Relaxed structures: P42/mnm GeO2(101) on I-42d ZnCN2(100)

2 cells of GeO2(101) on 1 of ZnCN2(100), with [10-1] along [001]; the film is strained by +3.7% and −1.2% in the plane and −0.6% along its normal. The learned potential PET-MAD placed the film on the substrate, for up to three pairs of terminations. DFT then relaxed up to 6 Å on each side of the interface, with the rest of the substrate held and the rest of the film rigid, and the same atoms of each slab alone.

The interface (20 C, 32 Ge, 40 N, 64 O and 20 Zn atoms), relaxed in r2SCAN+rVV10:
176
Lattice="5.4492 0 0 0 8.6927 0 0 0 56" pbc="T T F"
N 0.304 1.459 7.469
C 4.766 2.172 7.457
N 3.779 2.885 7.487
Zn 2.032 2.195 7.627
N 2.441 0.159 8.622
N 1.641 4.176 8.624
C 0.643 4.594 9.166
C 3.441 8.445 9.166
Zn 0.622 0.336 9.257
Zn 3.465 4.012 9.276
N 5.055 4.994 9.691
N 4.485 8.055 9.688
N 0.913 1.716 10.749
C 2.043 2.175 10.796
N 3.174 2.633 10.758
Zn 4.767 6.527 10.923
Zn 4.771 2.173 11.79
N 3.147 5.99 11.942
C 2.044 6.518 11.917
N 0.941 7.046 11.947
N 4.52 0.618 13.016
N 5.016 3.728 13.016
C 3.406 0.582 13.525
C 0.681 3.764 13.525
Zn 3.406 4.741 13.525
Zn 0.681 8.298 13.525
N 2.291 0.618 14.033
N 1.796 3.728 14.033
N 3.653 6.011 15.08
C 4.768 6.519 15.116
N 0.433 7.028 15.08
Zn 2.043 2.173 15.303
Zn 2.043 6.519 16.093
N 0.433 1.665 16.316
C 4.768 2.173 16.28
N 3.653 2.682 16.316
N 1.796 4.965 17.363
N 2.291 8.074 17.363
Zn 0.681 0.395 17.871
Zn 3.406 3.951 17.871
C 0.681 4.928 17.871
C 3.406 8.111 17.871
N 5.016 4.965 18.38
N 4.52 8.074 18.38
N 0.929 1.665 19.426
N 3.158 2.682 19.426
C 2.043 2.173 19.462
Zn 4.768 6.519 19.65
Zn 4.768 2.173 20.439
C 2.043 6.519 20.627
N 3.158 6.011 20.663
N 0.929 7.028 20.663
N 4.52 0.618 21.709
N 5.016 3.728 21.709
C 3.406 0.582 22.218
C 0.681 3.764 22.218
Zn 3.406 4.741 22.218
Zn 0.681 8.298 22.218
N 2.291 0.618 22.726
N 1.796 3.728 22.726
N 3.654 6.007 23.754
C 4.725 6.564 23.876
Zn 2.027 2.213 24.012
N 0.367 7.146 23.952
N 0.396 1.634 24.889
C 4.724 2.139 24.942
Zn 2.027 6.179 24.869
N 3.611 2.603 25.052
Zn 0.51 8.546 25.707
N 1.575 4.686 25.983
N 2.246 7.811 26.043
C 0.416 4.746 26.472
C 3.329 8.139 26.476
Zn 3.154 3.832 26.73
N 4.761 4.839 26.904
N 4.432 8.455 26.907
N 2.849 2.376 28.085
Zn 4.323 1.09 28.374
C 1.723 2.137 28.489
N 0.615 1.9 28.95
O 1.9 4.359 30.028
O 4.603 4.844 29.993
O 1.918 8.454 29.976
O 4.534 0.221 30.094
Ge 0.692 0.955 30.705
Ge 3.37 3.812 30.865
Ge 0.602 5.318 30.895
Ge 3.261 7.871 30.96
O 1.967 2.059 31.515
O 4.65 2.635 31.509
O 1.973 6.454 31.585
O 4.694 6.844 31.613
O 0.571 0.328 32.468
O 3.303 4.386 32.572
O 0.6 4.665 32.565
O 3.295 8.66 32.569
Ge 2.046 1.286 33.21
Ge 4.777 3.365 33.24
Ge 4.815 7.756 33.247
Ge 2.071 5.638 33.286
O 3.564 2.139 33.986
O 0.841 2.525 33.987
O 3.578 6.5 34.02
O 0.856 6.887 34.002
O 2.136 0.402 34.887
O 4.863 4.282 34.89
O 2.147 4.729 34.903
O 4.883 8.652 34.885
Ge 3.653 1.258 35.641
Ge 0.928 3.431 35.64
Ge 3.653 5.604 35.641
Ge 0.928 7.777 35.64
O 5.192 2.117 36.378
O 2.463 2.573 36.376
O 5.192 6.463 36.378
O 2.463 6.919 36.376
O 3.746 0.397 37.295
O 1.025 4.288 37.296
O 3.746 4.743 37.295
O 1.025 8.635 37.296
Ge 5.284 1.258 38.034
Ge 2.559 3.431 38.032
Ge 5.284 5.604 38.034
Ge 2.559 7.777 38.032
O 1.374 2.117 38.77
O 4.094 2.573 38.768
O 1.374 6.463 38.77
O 4.094 6.919 38.768
O 5.377 0.397 39.687
O 2.655 4.288 39.688
O 5.377 4.743 39.687
O 2.655 8.635 39.688
Ge 1.466 1.258 40.426
Ge 4.189 3.431 40.425
Ge 1.466 5.604 40.426
Ge 4.189 7.777 40.425
O 3.005 2.117 41.163
O 0.276 2.573 41.161
O 3.005 6.463 41.163
O 0.276 6.919 41.161
O 1.558 0.397 42.08
O 4.286 4.288 42.081
O 1.558 4.743 42.08
O 4.286 8.635 42.081
Ge 3.096 1.258 42.819
Ge 0.371 3.431 42.817
Ge 3.096 5.604 42.819
Ge 0.371 7.777 42.817
O 4.589 2.13 43.575
O 1.863 2.555 43.573
O 4.589 6.476 43.575
O 1.863 6.901 43.573
O 0.474 0.008 44.442
O 3.196 0.331 44.442
O 0.474 4.354 44.442
O 3.196 4.678 44.442
Ge 4.688 1.202 45.209
Ge 1.962 3.483 45.208
Ge 4.688 5.548 45.209
Ge 1.962 7.829 45.208
O 0.661 2.265 45.922
O 3.386 2.424 45.92
O 0.661 6.611 45.922
O 3.386 6.77 45.92
O 4.801 0.48 46.916
O 2.077 4.207 46.915
O 4.801 4.826 46.916
O 2.077 8.553 46.915
Ge 0.364 1.759 47.635
Ge 3.09 2.925 47.631
Ge 0.364 6.105 47.635
Ge 3.09 7.272 47.631
O 1.843 2.004 48.534
O 4.567 2.683 48.536
O 1.843 6.351 48.534
O 4.567 7.029 48.536

The strained slab of P42/mnm GeO2(101) alone (32 Ge and 64 O atoms), relaxed in r2SCAN+rVV10:
96
Lattice="5.4492 0 0 0 8.6927 0 0 0 32" pbc="T T F"
O 4.892 0.521 6.702
O 2.166 4.192 6.698
O 4.889 4.867 6.698
O 2.167 8.537 6.703
Ge 0.919 0.77 7.599
Ge 3.642 3.944 7.598
Ge 0.917 5.115 7.596
Ge 3.645 8.288 7.6
O 1.934 2.05 8.311
O 4.652 2.662 8.312
O 1.929 6.395 8.31
O 4.657 7.006 8.311
O 3.364 0.114 9.309
O 0.64 0.254 9.309
O 3.364 4.459 9.308
O 0.639 4.6 9.306
Ge 2.054 1.325 10.022
Ge 4.778 3.391 10.021
Ge 2.053 5.668 10.021
Ge 4.779 7.736 10.021
O 3.544 2.201 10.787
O 0.818 2.515 10.786
O 3.542 6.545 10.787
O 0.818 6.859 10.788
O 2.158 0.393 11.655
O 4.88 4.321 11.656
O 2.157 4.74 11.656
O 4.881 8.668 11.655
Ge 3.648 1.271 12.413
Ge 0.923 3.444 12.412
Ge 3.648 5.617 12.413
Ge 0.923 7.79 12.412
O 2.458 2.586 13.148
O 2.458 6.933 13.148
O 5.187 2.13 13.15
O 5.187 6.476 13.15
O 3.741 0.41 14.067
O 1.02 4.301 14.068
O 3.741 4.756 14.067
O 1.02 8.648 14.068
Ge 5.279 1.271 14.806
Ge 2.554 3.444 14.805
Ge 5.279 5.617 14.806
Ge 2.554 7.79 14.805
O 1.369 2.13 15.543
O 4.089 2.586 15.541
O 1.369 6.476 15.543
O 4.089 6.933 15.541
O 5.372 0.41 16.459
O 2.65 4.301 16.461
O 5.372 4.756 16.459
O 2.65 8.648 16.461
Ge 1.461 1.271 17.198
Ge 4.184 3.444 17.197
Ge 1.461 5.617 17.198
Ge 4.184 7.79 17.197
O 3 2.13 17.935
O 0.271 2.586 17.933
O 3 6.476 17.935
O 0.271 6.933 17.933
O 1.553 0.41 18.852
O 4.281 4.301 18.853
O 1.553 4.756 18.852
O 4.281 8.648 18.853
Ge 3.091 1.271 19.591
Ge 0.366 3.444 19.59
Ge 3.091 5.617 19.591
Ge 0.366 7.79 19.59
O 4.584 2.143 20.347
O 1.857 2.568 20.346
O 4.584 6.49 20.347
O 1.857 6.915 20.346
O 0.469 0.021 21.214
O 3.191 0.344 21.215
O 0.469 4.367 21.214
O 3.191 4.691 21.215
Ge 4.683 1.215 21.981
Ge 1.957 3.496 21.981
Ge 4.683 5.561 21.981
Ge 1.957 7.842 21.981
O 0.656 2.278 22.694
O 3.381 2.437 22.692
O 0.656 6.624 22.694
O 3.381 6.783 22.692
O 4.796 0.493 23.689
O 2.072 4.22 23.687
O 4.796 4.839 23.689
O 2.072 8.567 23.687
Ge 0.359 1.772 24.407
Ge 3.085 2.938 24.404
Ge 0.359 6.119 24.407
Ge 3.085 7.285 24.404
O 1.838 2.018 25.306
O 4.562 2.696 25.308
O 1.838 6.364 25.306
O 4.562 7.042 25.308
